Relaxed point defects in CuLiGe4Al2N8 (P1)

Each is one defect in a periodic cell, named by the atoms that it adds and removes. Nearby atoms may have rearranged, and its site needn't be the most stable one. Unless it was free, the lattice is the bulk crystal's, which may come from another functional.

N in place of one Al atom (Al7Cu4Ge16Li4N33, charge -2), loosely relaxed in r2SCAN:
64
Lattice="-6.2967 5.3828 -5.1048 -6.3012 -5.388 5.1049 -6.2968 5.3932 5.1159" pbc="T T T"
N -7.795 3.653 -3.354
N -4.822 3.507 -3.288
Ge -6.316 4.46 -2.664
N -8.036 1.804 -0.944
N -10.938 1.837 -0.759
N -6.319 4.286 -0.767
N -4.61 1.828 -0.738
N -10.87 7.227 -0.745
N -9.452 4.49 -0.572
Ge -7.904 3.484 -0.196
Ge -9.455 0.882 -0.087
Al -11.044 3.571 -0.074
Al -4.729 3.565 -0.083
Ge -9.429 6.277 -0.061
Cu -12.609 0.865 0.017
Ge -3.151 0.907 -0.035
Cu -6.476 0.984 0.027
Cu -12.422 6.123 -0.047
Al -10.994 8.96 -0.038
N -9.566 0.884 1.706
N -7.767 -1.862 1.795
N -4.828 -1.883 1.791
N -3.105 1.069 1.816
N -14.083 3.546 1.798
N -11.153 3.527 1.787
N -4.773 3.495 1.788
N -7.677 3.631 1.829
N -9.439 6.425 1.812
N -6.165 0.817 1.938
N -12.583 0.882 2.046
N -12.53 6.214 2.045
Al -14.189 7.189 2.104
Li -9.421 -0.881 2.44
Ge -6.297 -0.901 2.439
Li -3.157 -0.893 2.398
Ge -10.931 1.775 2.433
Ge -4.72 1.742 2.488
Al -14.141 1.798 2.488
Ge -12.604 4.433 2.489
Ge -6.111 4.504 2.512
Li -9.677 4.575 2.505
Ge -11.018 7.179 2.517
N -8.359 3.139 2.748
N -8 -3.554 4.347
N -6.325 -1.126 4.306
N -10.871 1.843 4.318
N -6.253 4.312 4.339
N -14.267 1.831 4.369
N -12.614 4.287 4.35
N -9.464 -0.912 4.518
N -15.74 4.471 4.494
N -9.505 4.541 4.553
Ge -7.897 3.528 4.874
Ge -7.895 -1.81 5.029
Ge -14.187 3.583 5.047
Al -11.032 3.565 5.043
Cu -12.56 0.836 5.073
Ge -9.48 0.865 5.066
N -7.876 1.707 5.093
N -9.574 0.926 6.957
N -12.601 0.879 7.12
Li -9.437 -0.941 7.571
Al -14.171 1.802 7.594
Ge -11.029 1.808 7.614

N in place of one Al atom (Al7Cu4Ge16Li4N33, charge -4), loosely relaxed in r2SCAN:
64
Lattice="-6.2967 5.3828 -5.1048 -6.3012 -5.388 5.1049 -6.2968 5.3932 5.1159" pbc="T T T"
N -4.849 3.545 -3.314
N -7.814 3.735 -3.218
Ge -6.288 4.505 -2.599
N -8.006 1.927 -0.904
N -6.272 4.35 -0.754
N -10.873 7.275 -0.752
N -10.93 1.852 -0.698
N -4.607 1.869 -0.737
N -9.479 4.551 -0.638
Ge -9.389 0.954 -0.11
Al -11.028 3.617 -0.106
Ge -7.888 3.613 -0.073
Ge -9.451 6.299 -0.05
Al -11.018 9.021 -0.074
Ge -3.157 0.929 -0.048
Cu -6.535 1.015 0.001
Al -4.728 3.606 -0.018
Cu -12.423 6.187 -0.045
N -9.673 0.907 1.742
N -7.906 3.794 1.714
N -4.86 -1.932 1.832
N -5.907 0.689 1.775
N -3.077 1.126 1.797
N -4.864 3.524 1.837
N -14.052 3.565 1.821
N -11.135 3.613 1.769
N -9.469 6.47 1.817
N -12.625 0.912 2.015
N -12.55 6.265 2.072
Al -14.261 7.207 2.133
Ge -6.341 -0.897 2.444
Li -3.229 -0.846 2.432
Ge -11.073 1.875 2.422
Ge -6.394 4.405 2.441
Li -9.372 -0.895 2.475
Al -14.154 1.834 2.503
Ge -4.709 1.785 2.478
Ge -12.594 4.49 2.501
Li -9.477 4.491 2.476
Ge -11.028 7.221 2.521
N -8.567 0.931 2.712
N -7.986 -3.553 4.344
N -6.342 -1.082 4.323
N -10.86 1.866 4.27
N -12.59 4.263 4.348
N -6.317 4.324 4.33
N -14.279 1.842 4.371
Ge -9.211 0.93 4.453
N -15.728 4.522 4.52
N -9.463 -0.951 4.606
N -9.467 4.529 4.569
Ge -7.902 -1.809 5.049
Ge -14.181 3.592 5.042
Cu -6.294 -4.533 5.08
Cu -12.498 0.918 5.122
Al -11.015 3.535 5.095
Ge -7.872 3.648 5.123
N -7.829 1.836 5.225
N -14.075 3.504 6.893
N -9.546 0.934 6.982
N -12.608 0.852 7.16
Li -9.485 -0.888 7.508
Ge -10.997 1.729 7.615
Al -14.158 1.78 7.582

N in place of one Al atom (Al7Cu4Ge16Li4N33, charge -6), loosely relaxed in r2SCAN:
64
Lattice="-6.2967 5.3828 -5.1048 -6.3012 -5.388 5.1049 -6.2968 5.3932 5.1159" pbc="T T T"
N -4.807 3.529 -3.339
N -7.779 3.624 -3.348
Ge -6.294 4.47 -2.728
N -7.977 1.839 -0.893
N -6.245 4.258 -0.896
N -9.551 4.531 -0.81
N -4.617 1.775 -0.728
N -10.899 1.862 -0.72
N -10.829 7.251 -0.707
Ge -7.929 3.624 -0.272
Ge -3.121 0.843 -0.066
Ge -9.404 0.918 -0.075
Al -11.047 3.618 -0.147
Al -10.978 8.988 -0.104
Cu -12.582 0.883 -0.006
Al -4.769 3.513 -0.041
Cu -12.38 6.074 0.008
Ge -9.418 6.224 -0.035
Cu -6.345 0.836 0.156
N -7.935 4.455 1.287
N -9.584 0.878 1.721
N -7.767 -1.881 1.791
N -3.119 1.083 1.761
N -14.081 3.548 1.792
N -11.098 3.529 1.754
N -4.896 3.462 1.798
N -9.48 6.472 1.837
N -12.612 0.917 2.041
N -12.528 6.211 2.122
Al -14.221 7.158 2.186
Li -3.2 -0.881 2.306
Ge -6.273 -0.624 2.263
Li -9.4 -0.898 2.444
Ge -10.951 1.769 2.419
Ge -6.467 4.301 2.415
Li -9.438 4.446 2.432
Ge -4.929 1.603 2.481
Al -14.194 1.798 2.488
Ge -12.568 4.414 2.463
Ge -11.022 7.207 2.513
N -6.903 1.579 2.567
N -7.482 2.679 2.984
N -8.008 -3.565 4.317
N -6.343 -1.134 4.262
N -10.814 1.809 4.301
N -12.574 4.194 4.307
N -14.257 1.806 4.364
N -6.244 4.408 4.386
N -9.491 -0.964 4.549
N -9.418 4.449 4.504
N -15.69 4.501 4.498
Ge -7.789 3.371 4.872
Ge -7.875 -1.827 4.998
Al -10.98 3.521 5.039
Cu -12.484 0.823 5.125
Ge -14.167 3.55 5.067
Ge -9.502 0.794 5.17
N -7.885 1.573 5.33
N -11.113 3.462 6.865
N -9.618 0.874 7.059
N -12.588 0.858 7.183
Li -9.546 -1.011 7.585
Al -14.146 1.777 7.559
Ge -11.086 1.796 7.649

N in place of one Al atom (Al7Cu4Ge16Li4N33, charge +1, atomic moments summing to 0.9 μB), loosely relaxed in r2SCAN:
64
Lattice="-6.2967 5.3828 -5.1048 -6.3012 -5.388 5.1049 -6.2968 5.3932 5.1159" pbc="T T T"
N -4.817 3.556 -3.276
Ge -6.319 4.435 -2.627
N -7.948 1.827 -0.793
N -4.617 1.846 -0.762
N -10.862 1.816 -0.733
N -6.355 4.281 -0.738
N -10.919 7.229 -0.732
N -9.447 4.495 -0.542
Ge -3.146 0.932 -0.052
Al -11.041 3.577 -0.075
Al -4.745 3.585 -0.064
Ge -9.445 6.295 -0.056
Cu -12.555 0.861 0.005
Ge -9.374 0.937 -0.018
Cu -6.315 0.901 -0.013
Ge -7.917 3.533 -0.04
Al -11.025 8.981 -0.033
N -7.765 -1.869 1.814
N -6.036 0.707 1.842
N -3.092 1.054 1.806
N -4.861 3.49 1.811
N -14.095 3.558 1.804
N -11.158 3.569 1.8
N -9.452 6.439 1.808
N -14.086 8.922 1.759
N -9.301 1.283 1.935
N -7.967 3.391 1.945
N -12.563 0.86 2.037
N -12.589 6.274 1.952
Li -3.166 -0.919 2.434
Al -14.17 7.186 2.432
Ge -6.277 -0.975 2.48
Li -9.395 -0.873 2.454
Al -14.148 1.813 2.483
Ge -4.685 1.751 2.497
Ge -11.05 1.872 2.527
N -8.159 1.998 2.503
Ge -6.333 4.334 2.521
Ge -12.63 4.475 2.466
Li -9.542 4.526 2.483
Ge -11.01 7.201 2.487
N -8.082 1.939 4.004
N -6.325 -1.054 4.349
N -12.624 4.321 4.335
N -7.975 -3.542 4.358
N -10.959 1.845 4.383
N -14.294 1.853 4.358
N -6.318 4.307 4.372
N -9.467 -0.883 4.513
N -9.496 4.544 4.546
N -15.743 4.547 4.631
Ge -7.895 -1.798 5.037
Ge -9.468 0.907 4.957
Cu -6.436 0.964 4.991
Ge -7.927 3.634 4.992
Cu -12.636 0.841 5.133
Ge -14.176 3.578 5.071
Al -11.049 3.592 5.077
N -9.421 1.032 6.839
N -11.125 3.44 6.942
N -12.616 0.758 7.155
Li -9.471 -0.907 7.553
Ge -11.01 1.717 7.594
Al -14.164 1.778 7.598

N in place of one Al atom (Al7Cu4Ge16Li4N33, charge -1, atomic moments summing to 0.9 μB), loosely relaxed in r2SCAN:
64
Lattice="-6.2967 5.3828 -5.1048 -6.3012 -5.388 5.1049 -6.2968 5.3932 5.1159" pbc="T T T"
N -4.823 3.505 -3.282
N -7.795 3.654 -3.348
Ge -6.314 4.461 -2.66
N -7.997 1.788 -0.923
N -10.927 1.828 -0.762
N -6.323 4.283 -0.763
N -4.642 1.814 -0.728
N -10.867 7.215 -0.737
N -9.463 4.49 -0.573
Ge -7.916 3.501 -0.199
Ge -9.455 0.872 -0.083
Al -11.041 3.554 -0.069
Al -4.73 3.57 -0.082
Ge -9.413 6.276 -0.058
Ge -3.153 0.91 -0.032
Cu -6.45 0.985 0.039
Al -10.992 8.959 -0.031
N -9.543 0.893 1.71
N -7.765 -1.865 1.798
N -3.093 1.067 1.818
N -14.083 3.546 1.8
N -11.156 3.527 1.79
N -4.776 3.49 1.79
N -7.678 3.622 1.84
N -9.442 6.424 1.813
N -6.098 0.777 1.903
N -12.575 0.881 2.037
N -12.534 6.215 1.991
Al -14.196 7.19 2.099
Li -9.419 -0.881 2.442
Ge -6.285 -0.938 2.448
Li -3.158 -0.894 2.397
Ge -10.922 1.772 2.432
Al -14.129 1.797 2.487
Ge -4.685 1.754 2.494
Ge -12.607 4.436 2.484
Ge -6.113 4.499 2.523
Li -9.694 4.583 2.516
Ge -11.023 7.177 2.508
N -8.376 3.15 2.75
N -6.316 -1.115 4.317
N -10.879 1.844 4.317
N -8.002 -3.552 4.35
N -14.26 1.832 4.369
N -12.62 4.318 4.356
N -6.253 4.311 4.35
N -9.464 -0.918 4.518
N -15.739 4.465 4.498
N -9.51 4.547 4.558
Ge -7.905 3.552 4.894
Ge -7.895 -1.808 5.034
Cu -6.214 0.83 4.962
Ge -14.186 3.58 5.05
Al -11.035 3.564 5.042
Cu -6.307 -4.496 5.111
Cu -12.559 0.832 5.074
Ge -9.503 0.855 5.072
N -7.914 1.725 5.089
N -11.118 3.497 6.906
N -9.572 0.918 6.962
N -12.604 0.87 7.122
Li -9.435 -0.945 7.575
Al -14.173 1.796 7.595
Ge -11.03 1.795 7.608

N in place of one Al atom (Al7Cu4Ge16Li4N33, charge -3, atomic moments summing to 0.7 μB), loosely relaxed in r2SCAN:
64
Lattice="-6.2967 5.3828 -5.1048 -6.3012 -5.388 5.1049 -6.2968 5.3932 5.1159" pbc="T T T"
N -4.843 3.557 -3.319
N -7.805 3.74 -3.238
Ge -6.289 4.505 -2.597
N -7.993 1.927 -0.949
N -6.271 4.348 -0.751
N -10.861 7.282 -0.759
N -10.88 1.84 -0.719
N -4.614 1.859 -0.748
N -9.463 4.548 -0.621
Ge -9.34 0.947 -0.119
Ge -3.156 0.932 -0.058
Al -11.017 3.612 -0.112
Ge -7.879 3.603 -0.073
Cu -12.411 6.176 -0.053
Ge -9.447 6.303 -0.054
Al -11.022 9.021 -0.085
Cu -6.498 0.989 -0.015
Al -4.733 3.587 -0.021
N -7.889 3.714 1.733
N -4.842 -1.904 1.827
N -6.047 0.762 1.849
N -9.609 1.021 1.787
N -3.1 1.113 1.789
N -4.852 3.525 1.834
N -14.057 3.568 1.821
N -11.139 3.606 1.765
N -9.455 6.475 1.814
N -12.621 0.914 2.013
N -12.544 6.272 2.048
Al -14.226 7.235 2.105
Ge -6.327 -0.896 2.444
Li -3.204 -0.844 2.446
Ge -6.384 4.393 2.438
Li -9.413 -1.018 2.491
Al -14.171 1.831 2.495
Ge -4.726 1.781 2.475
Ge -11.101 1.897 2.466
Ge -12.596 4.499 2.488
Li -9.466 4.495 2.458
Ge -11.019 7.22 2.508
N -8.696 0.778 2.778
N -7.98 -3.553 4.345
N -6.332 -1.1 4.316
N -10.89 1.888 4.306
N -12.592 4.29 4.343
N -6.312 4.335 4.322
N -14.276 1.85 4.362
N -15.722 4.529 4.531
N -9.46 -0.96 4.601
N -9.462 4.536 4.551
Ge -9.324 0.923 4.732
Ge -14.169 3.589 5.044
Cu -6.265 -4.518 5.078
Ge -7.887 -1.815 5.05
Cu -12.547 0.912 5.123
N -7.81 1.852 5.144
Al -11.018 3.577 5.087
Ge -7.868 3.661 5.103
N -9.543 0.971 6.852
N -14.061 3.504 6.895
N -12.597 0.847 7.155
Li -9.482 -0.879 7.505
Ge -11.002 1.745 7.594
Al -14.147 1.779 7.584

N in place of one Al atom (Al7Cu4Ge16Li4N33, charge -5, atomic moments summing to 0.6 μB), loosely relaxed in r2SCAN:
64
Lattice="-6.2967 5.3828 -5.1048 -6.3012 -5.388 5.1049 -6.2968 5.3932 5.1159" pbc="T T T"
N -4.819 3.524 -3.338
N -7.789 3.655 -3.296
Ge -6.283 4.482 -2.692
N -7.965 1.837 -0.863
N -6.249 4.281 -0.86
N -9.529 4.53 -0.766
N -4.608 1.795 -0.737
N -10.9 1.851 -0.732
N -10.864 7.253 -0.75
Ge -7.915 3.619 -0.231
Ge -9.406 0.911 -0.073
Ge -3.121 0.866 -0.064
Al -11.038 3.604 -0.138
Ge -9.455 6.255 -0.071
Al -10.991 8.986 -0.102
Al -4.752 3.539 -0.044
Cu -12.408 6.097 -0.035
Cu -6.311 0.809 0.09
N -7.932 4.318 1.392
N -9.592 0.862 1.717
N -3.107 1.081 1.763
N -14.075 3.546 1.783
N -11.101 3.529 1.76
N -4.887 3.481 1.8
N -9.485 6.46 1.805
N -12.599 0.913 2.032
N -12.53 6.208 2.1
Al -14.207 7.17 2.2
Li -3.208 -0.871 2.344
Ge -6.269 -0.716 2.268
Li -9.397 -0.904 2.436
Ge -4.913 1.62 2.429
Ge -10.944 1.767 2.419
Ge -6.429 4.332 2.428
Li -9.467 4.464 2.44
Al -14.178 1.796 2.475
Ge -12.572 4.416 2.464
Ge -11.021 7.201 2.502
N -6.928 1.566 2.567
N -7.513 2.587 2.961
N -8.001 -3.562 4.308
N -6.329 -1.129 4.252
N -10.817 1.816 4.303
N -12.582 4.212 4.318
N -14.269 1.806 4.352
N -6.276 4.384 4.378
N -9.469 -0.94 4.543
N -15.704 4.493 4.491
N -9.428 4.469 4.506
Ge -7.868 -1.825 4.993
Al -10.986 3.522 5.041
Ge -7.83 3.471 4.978
Cu -6.293 -4.507 5.091
Cu -12.505 0.837 5.117
Ge -14.178 3.546 5.056
Ge -9.484 0.824 5.153
N -7.881 1.656 5.312
N -11.101 3.442 6.872
N -14.068 3.485 6.895
N -9.586 0.871 7.044
N -12.584 0.851 7.172
Al -14.153 1.757 7.547
Li -9.525 -1.01 7.577
Ge -11.067 1.771 7.638

N in place of one Ge atom (Al8Cu4Ge15Li4N33, charge +1), loosely relaxed in r2SCAN:
64
Lattice="-6.2967 5.3828 -5.1048 -6.3012 -5.388 5.1049 -6.2968 5.3932 5.1159" pbc="T T T"
N -7.801 3.575 -3.309
N -4.819 3.562 -3.313
Ge -6.308 4.468 -2.686
N -10.925 1.811 -0.758
N -4.636 1.888 -0.751
N -6.31 4.366 -0.821
N -10.935 7.26 -0.75
N -7.98 1.9 -0.743
N -9.448 4.517 -0.551
Ge -9.421 0.933 -0.063
Ge -3.193 0.938 -0.071
Al -11.027 3.574 -0.075
Al -4.761 3.647 -0.104
Ge -7.846 3.652 -0.088
Ge -9.477 6.313 -0.071
Al -11.031 9.014 -0.084
Cu -6.308 0.875 -0.008
N -9.401 1.166 1.795
N -3.23 1.177 1.792
N -14.088 3.563 1.801
N -11.121 3.551 1.806
N -5.09 3.714 1.828
N -9.49 6.424 1.797
N -7.512 3.714 1.854
N -6.307 0.838 2.019
N -12.598 0.89 1.952
N -12.599 6.274 2.032
N -6.303 4.396 2.215
Li -9.424 -0.902 2.433
Li -3.199 -0.902 2.429
Ge -6.314 -0.989 2.48
Al -14.191 1.825 2.47
Ge -11.02 1.821 2.48
Al -7.808 1.87 2.498
Ge -4.812 1.87 2.503
Ge -12.604 4.465 2.476
Li -9.424 4.508 2.469
Al -14.173 7.222 2.484
Ge -11.03 7.219 2.488
N -7.993 -3.555 4.344
N -6.316 -1.076 4.345
N -12.615 4.306 4.348
N -14.289 1.834 4.356
N -10.933 1.819 4.358
N -7.995 1.886 4.352
N -6.314 4.348 4.365
N -9.455 -0.871 4.549
N -15.728 4.535 4.562
N -9.486 4.536 4.572
Cu -6.328 -4.638 5.017
Ge -7.891 -1.806 5.035
Ge -9.435 0.922 5.032
Al -11.042 3.566 5.049
Ge -7.883 3.634 5.026
Cu -12.61 0.874 5.124
Cu -6.315 0.881 5.105
Ge -14.181 3.575 5.055
N -9.43 1.035 6.904
N -14.053 3.438 6.925
N -11.173 3.412 6.928
N -12.615 0.441 7.105
Li -9.494 -0.883 7.563
Al -14.179 1.66 7.587
Ge -11.021 1.66 7.605

N in place of one Ge atom (Al8Cu4Ge15Li4N33, charge -1), loosely relaxed in r2SCAN:
64
Lattice="-6.2967 5.3828 -5.1048 -6.3012 -5.388 5.1049 -6.2968 5.3932 5.1159" pbc="T T T"
N -4.851 3.538 -3.3
Ge -6.339 4.435 -2.651
N -6.327 4.363 -0.778
N -10.931 7.207 -0.752
N -11.054 1.87 -0.677
N -7.853 1.876 -0.695
N -4.569 1.966 -0.745
N -9.447 4.506 -0.552
Ge -9.454 0.914 -0.397
Ge -3.142 0.952 -0.06
Al -4.686 3.777 -0.092
Ge -9.441 6.301 -0.069
Al -11.032 8.952 -0.054
Cu -6.194 0.835 -0.031
Al -11.039 3.591 -0.034
Ge -7.863 3.592 -0.043
N -9.442 1.039 1.575
N -7.748 -1.831 1.805
N -3.147 1.059 1.811
N -11.108 3.526 1.837
N -7.778 3.545 1.825
N -14.072 3.568 1.784
N -4.82 3.555 1.782
N -9.446 6.467 1.805
N -14.105 8.881 1.792
N -12.598 0.853 2.008
N -6.272 0.858 2.006
N -12.566 6.246 2.023
Li -9.447 -0.832 2.322
Li -3.156 -0.925 2.444
Ge -10.939 1.727 2.387
Al -7.924 1.74 2.353
Ge -6.257 -0.949 2.462
Al -14.154 1.816 2.46
Ge -4.722 1.817 2.471
Ge -12.584 4.437 2.482
Ge -6.304 4.448 2.479
Li -9.445 4.495 2.453
Al -14.172 7.151 2.529
Ge -11.013 7.211 2.509
N -6.287 -1.019 4.335
N -10.649 1.691 4.307
N -8.221 1.705 4.256
N -12.559 4.231 4.345
N -6.356 4.24 4.345
N -8.041 -3.389 4.353
N -9.452 -0.496 4.436
N -14.253 1.825 4.354
N -9.45 4.536 4.537
N -15.746 4.425 4.583
N -9.438 1.023 4.788
Ge -7.924 -1.595 5.024
Al -10.961 3.487 5.03
Ge -7.943 3.485 5.025
Cu -6.433 -4.524 5.077
Cu -12.436 0.944 5.065
Cu -6.437 0.968 5.067
Ge -14.171 3.568 5.056
N -11.097 3.494 6.9
N -12.62 0.864 7.132
Li -9.454 -0.965 7.604
N -9.453 0.912 7.608
Al -14.174 1.835 7.606
Ge -11.021 1.77 7.656

N in place of one Ge atom (Al8Cu4Ge15Li4N33, charge -3), loosely relaxed in r2SCAN:
64
Lattice="-6.2967 5.3828 -5.1048 -6.3012 -5.388 5.1049 -6.2968 5.3932 5.1159" pbc="T T T"
N -4.697 3.485 -3.265
N -7.901 3.493 -3.247
Ge -6.299 4.445 -2.972
N -6.31 4.334 -0.987
N -7.98 1.834 -0.783
N -10.869 1.893 -0.765
N -10.926 7.255 -0.776
N -4.627 1.833 -0.738
N -9.465 4.541 -0.589
Ge -7.824 3.637 -0.181
Ge -9.438 0.945 -0.054
Ge -3.143 0.924 -0.072
Al -11.022 3.608 -0.079
Al -4.842 3.624 -0.109
Ge -9.457 6.32 -0.069
Al -11.037 8.995 -0.053
Cu -6.319 0.86 -0.025
N -7.7 3.514 1.642
N -5.138 3.433 1.74
N -7.829 -1.813 1.793
N -4.779 -1.797 1.797
N -9.414 1.082 1.824
N -3.119 1.068 1.794
N -14.115 3.586 1.811
N -11.1 3.579 1.802
N -9.438 6.421 1.797
N -6.3 0.781 1.999
N -12.583 6.261 2.025
N -12.573 0.961 2.051
Ge -6.306 -0.989 2.45
Ge -4.765 1.772 2.448
Li -9.308 4.49 2.407
Li -9.444 -0.87 2.487
Li -3.162 -0.878 2.468
Al -14.155 1.824 2.484
Ge -10.992 1.827 2.491
Al -7.743 1.887 2.482
N -6.439 3.568 2.457
Ge -12.6 4.455 2.467
Al -14.199 7.169 2.484
Ge -10.984 7.18 2.514
N -8.045 -3.477 4.311
N -6.33 -1.075 4.333
N -14.316 1.884 4.346
N -12.615 4.29 4.329
N -10.895 1.889 4.354
N -7.987 1.873 4.353
N -15.764 4.546 4.523
N -9.444 4.54 4.509
N -9.498 -0.858 4.583
Cu -6.326 -4.298 5.013
Ge -7.917 -1.775 5.04
Ge -14.209 3.61 5.046
Al -11.013 3.618 5.047
Cu -12.586 0.771 5.128
Ge -9.46 0.946 5.054
Cu -6.3 0.882 5.094
Ge -7.869 3.617 5.076
N -6.302 4.508 5.115
N -9.469 1.039 6.911
N -12.588 1.004 7.071
Li -9.672 -0.886 7.528
Al -14.122 1.777 7.55
Ge -11.08 1.789 7.569

N in place of one Ge atom (Al8Cu4Ge15Li4N33, charge -5), loosely relaxed in r2SCAN:
64
Lattice="-6.2967 5.3828 -5.1048 -6.3012 -5.388 5.1049 -6.2968 5.3932 5.1159" pbc="T T T"
N -4.814 3.537 -3.338
Ge -6.219 4.468 -2.524
N -7.742 3.55 -2.429
N -10.895 1.84 -0.787
N -4.607 1.875 -0.767
N -10.893 7.192 -0.751
N -7.967 1.664 -0.651
N -6.127 4.45 -0.635
N -9.484 4.512 -0.521
Ge -7.807 3.57 -0.367
Ge -9.506 0.85 -0.082
Ge -3.123 0.9 -0.128
Al -11.019 3.561 -0.101
Ge -9.443 6.27 -0.065
Al -11.085 8.964 -0.117
Cu -6.205 0.809 -0.049
Al -4.623 3.625 -0.019
Cu -12.679 6.399 0.109
N -7.735 3.527 1.622
N -7.851 -1.826 1.812
N -9.493 1.032 1.751
N -3.116 1.029 1.759
N -14.058 3.531 1.83
N -11.125 3.52 1.759
N -4.791 3.486 1.822
N -9.426 6.46 1.802
N -4.983 -1.839 1.864
N -6.209 0.833 1.925
N -12.572 0.869 2.027
Li -3.09 -1.019 2.13
N -12.548 6.233 2.063
Al -7.83 1.794 2.304
Li -9.385 4.438 2.337
Al -14.157 1.777 2.459
Ge -11 1.806 2.493
Ge -4.689 1.769 2.479
Ge -12.571 4.412 2.487
Ge -6.32 4.398 2.5
Ge -10.987 7.219 2.499
Ge -6.387 -0.9 2.553
Li -9.441 -0.828 2.59
Al -14.133 7.162 2.59
N -7.809 1.387 4.015
N -7.951 -3.531 4.35
N -14.302 1.839 4.337
N -10.929 1.931 4.311
N -12.65 4.275 4.344
N -6.194 4.371 4.275
N -9.612 4.601 4.311
N -6.309 -1.123 4.384
N -15.762 4.468 4.498
N -9.441 -0.909 4.578
Ge -7.946 -1.744 5.042
Ge -9.178 1.802 5.047
Ge -14.215 3.578 5.049
Cu -6.411 -4.679 5.128
Cu -12.535 0.987 5.126
Al -11.035 3.654 5.11
N -9.14 3.668 5.433
N -9.404 1.178 6.871
N -12.593 0.865 7.119
Li -9.458 -0.835 7.413
Al -14.142 1.805 7.604
Ge -11.025 1.817 7.572

N in place of one Ge atom (Al8Cu4Ge15Li4N33, charge -7), loosely relaxed in r2SCAN:
64
Lattice="-6.2967 5.3828 -5.1048 -6.3012 -5.388 5.1049 -6.2968 5.3932 5.1159" pbc="T T T"
N -7.941 3.579 -3.366
Ge -6.292 4.331 -3.01
N -6.261 4.291 -0.942
N -10.883 1.858 -0.762
N -8.025 1.893 -0.775
N -10.892 7.255 -0.785
N -4.623 1.841 -0.7
N -9.44 4.542 -0.632
Al -10.977 3.587 -0.097
Al -4.716 3.605 -0.111
Ge -7.791 3.676 -0.072
Ge -9.404 6.323 -0.102
Ge -9.433 0.928 -0.037
Cu -6.334 0.916 -0.042
Ge -3.162 0.943 -0.021
Cu -12.539 6.275 -0.03
Al -10.94 8.924 0.057
N -12.449 9.874 0.069
N -11.077 3.442 1.729
N -8.063 3.485 1.736
N -4.529 3.545 1.657
N -9.309 6.478 1.712
N -7.783 -1.766 1.809
N -4.778 -1.791 1.799
N -9.436 0.942 1.843
N -3.106 1.046 1.844
N -13.936 3.61 1.839
N -12.976 6.356 1.869
N -10.999 8.669 1.929
N -6.272 0.884 2.005
N -12.57 0.88 2.079
Ge -6.266 -0.906 2.442
Li -3.139 -0.84 2.43
Al -14.115 1.848 2.447
Ge -4.74 1.983 2.429
Li -9.525 4.587 2.414
Li -9.467 -0.978 2.486
Ge -11.002 1.769 2.48
Al -7.817 1.842 2.548
Ge -12.342 4.691 2.496
Ge -11.087 6.819 2.54
Al -14.361 7.318 2.454
N -7.073 3.585 2.85
N -8.044 -3.443 4.344
N -6.274 -1.091 4.306
N -14.271 1.902 4.305
N -8.024 1.755 4.405
N -10.897 1.89 4.355
N -12.574 4.32 4.379
N -9.418 -0.832 4.492
N -9.452 4.581 4.494
N -15.708 4.522 4.569
Ge -7.735 3.666 4.672
Cu -6.384 -4.337 5.028
Al -10.966 3.632 5.042
Ge -7.869 -1.731 5.102
Cu -12.595 0.699 5.127
Ge -9.477 0.92 5.093
Ge -14.138 3.604 5.05
N -9.569 1.051 6.944
N -12.644 1.03 7.06
Li -9.422 -0.874 7.576
Al -14.138 1.836 7.577
Ge -11.14 1.778 7.581

N in place of one Ge atom (Al8Cu4Ge15Li4N33, charge -2, atomic moments summing to 0.7 μB), loosely relaxed in r2SCAN:
64
Lattice="-6.2967 5.3828 -5.1048 -6.3012 -5.388 5.1049 -6.2968 5.3932 5.1159" pbc="T T T"
N -4.702 3.49 -3.261
N -7.898 3.504 -3.242
Ge -6.298 4.451 -2.977
N -6.306 4.348 -0.996
N -7.98 1.841 -0.765
N -10.878 1.896 -0.772
N -10.924 7.259 -0.768
N -4.632 1.834 -0.742
N -9.45 4.541 -0.56
Ge -7.811 3.64 -0.208
Al -4.821 3.63 -0.167
Ge -9.455 0.943 -0.071
Ge -3.147 0.929 -0.081
Al -11.023 3.607 -0.07
Ge -9.447 6.327 -0.058
Cu -6.317 0.865 -0.009
Al -11.032 8.999 -0.041
N -5.14 3.428 1.698
N -7.608 3.497 1.664
N -7.819 -1.814 1.796
N -4.791 -1.805 1.801
N -9.439 1.09 1.806
N -3.137 1.086 1.79
N -14.115 3.59 1.814
N -11.1 3.579 1.812
N -9.436 6.419 1.805
N -6.298 0.807 2.018
N -12.584 0.958 2.036
N -12.588 6.266 2.027
N -6.389 3.572 2.366
Li -9.314 4.487 2.423
Ge -6.304 -0.982 2.459
Li -9.443 -0.875 2.481
Li -3.168 -0.881 2.474
Al -14.159 1.831 2.485
Ge -11.016 1.83 2.499
Al -7.82 1.813 2.486
Ge -4.743 1.757 2.473
Ge -12.602 4.462 2.472
Al -14.199 7.175 2.491
Ge -10.989 7.177 2.509
N -8.046 -3.473 4.315
N -6.325 -1.064 4.338
N -14.311 1.884 4.348
N -7.994 1.882 4.345
N -12.617 4.303 4.336
N -10.906 1.883 4.36
N -15.763 4.545 4.523
N -9.45 4.542 4.515
N -9.486 -0.848 4.577
Cu -6.331 -4.302 5.015
Ge -7.91 -1.77 5.043
Ge -14.205 3.612 5.048
Al -11.019 3.618 5.05
Cu -12.592 0.742 5.149
Cu -6.308 0.888 5.104
Ge -9.464 0.951 5.059
Ge -7.884 3.62 5.087
N -6.308 4.494 5.067
N -9.469 1.045 6.915
N -12.594 0.948 7.091
Li -9.633 -0.883 7.53
Al -14.119 1.779 7.557
Ge -11.089 1.782 7.567
